Relaxed point defects in AlBiO4 (P-421m)

Each is one defect in a periodic cell, named by the atoms that it adds and removes. Nearby atoms may have rearranged, and its site needn't be the most stable one. Unless it was free, the lattice is the bulk crystal's, which may come from another functional.

One O vacancy (Al16Bi16O63), relaxed in r2SCAN:
95
Lattice="0 9.3387 -6.178 9.3387 0 -6.178 0 -9.3387 -6.178" pbc="T T T"
O 8.458 -1.503 -16.286
Bi 6.874 -0.13 -16.285
O 7.902 -3.852 -14.566
O 7.823 0.819 -14.611
O 6.088 -0.916 -14.527
Bi 9.314 2.31 -14.533
Al 7.009 -4.655 -13.067
Al 2.349 0.005 -13.067
Al 6.992 -0.012 -13.083
Al 7.011 4.667 -13.086
O 5.615 -3.292 -13.006
O 3.712 -1.389 -13.006
O 8.415 -1.403 -12.99
O 5.601 1.411 -12.99
O 8.362 3.272 -12.984
O 8.461 -6.045 -12.903
O 3.287 -3.717 -11.752
O 7.843 -8.5 -11.672
O 6.075 -5.634 -11.707
O 7.965 -3.705 -11.709
O 1.37 -0.929 -11.707
O 6.077 -0.927 -11.713
O 3.299 0.961 -11.709
O 7.97 0.966 -11.745
O 6.056 3.73 -11.718
O 7.953 5.614 -11.708
Al 9.088 -7.254 -11.598
Al 4.703 -2.301 -11.645
Al 4.694 2.351 -11.595
Al 9.324 7.003 -11.624
Bi 2.149 4.484 -10.293
O 8.52 -6.146 -10.162
Bi 2.337 -4.667 -10.212
Bi 7.011 -4.664 -10.154
Bi 2.34 0.007 -10.154
Bi 7.055 0.051 -10.16
O 0.858 1.516 -10.162
O 5.501 -7.885 -10.108
O 3.825 -6.141 -10.129
O 0.863 -3.179 -10.129
O 5.558 -3.158 -10.149
O 3.846 -1.446 -10.149
O 8.478 -1.438 -10.113
O 5.566 1.474 -10.113
O 3.894 3.184 -10.109
O 8.502 3.198 -10.104
Bi 7.002 4.666 -10.147
O 5.553 6.173 -10.122
O 3.269 -3.735 -8.537
O 3.104 5.439 -8.51
O 3.152 -8.44 -8.388
Bi 4.643 -6.987 -8.364
O 1.544 -5.46 -8.393
O 6.147 -5.534 -8.414
O 7.868 -3.83 -8.413
Bi 0.017 -2.361 -8.364
Bi 4.738 -2.266 -8.412
O 1.47 -0.858 -8.414
O 6.193 -0.811 -8.417
O 3.174 0.864 -8.413
O 7.9 0.895 -8.37
Bi 4.67 2.352 -8.378
O 6.196 3.803 -8.381
Bi 4.567 6.902 -8.389
O 1.425 3.76 -8.322
Al 2.576 -4.428 -7.044
Al 2.311 4.645 -6.95
O 5.629 -3.286 -6.864
O 3.718 -1.375 -6.864
Al 2.333 0.007 -6.908
Al 6.985 -0.02 -6.909
O 3.666 -5.992 -6.787
O 1.012 -3.338 -6.787
O 8.382 -1.394 -6.822
O 0.937 1.358 -6.807
O 5.61 1.378 -6.822
O 3.73 3.284 -6.806
O 0.95 6.065 -6.806
O 0.959 -7.881 -6.725
O 3.32 -3.684 -5.569
O 6.007 -0.997 -5.565
Al 4.635 -2.369 -5.474
O 1.395 -0.948 -5.54
O 3.28 0.949 -5.53
O 1.372 3.707 -5.549
Al 0.016 -2.31 -5.417
Al 0 2.335 -5.444
Al 4.668 2.32 -5.446
Bi 2.331 -0.002 -3.969
O 0.849 -3.11 -3.931
O 3.839 -1.451 -3.944
O 0.864 1.498 -3.926
Bi 0.017 -2.334 -2.2
O 1.468 -0.808 -2.203
Bi 0.05 2.384 -2.164
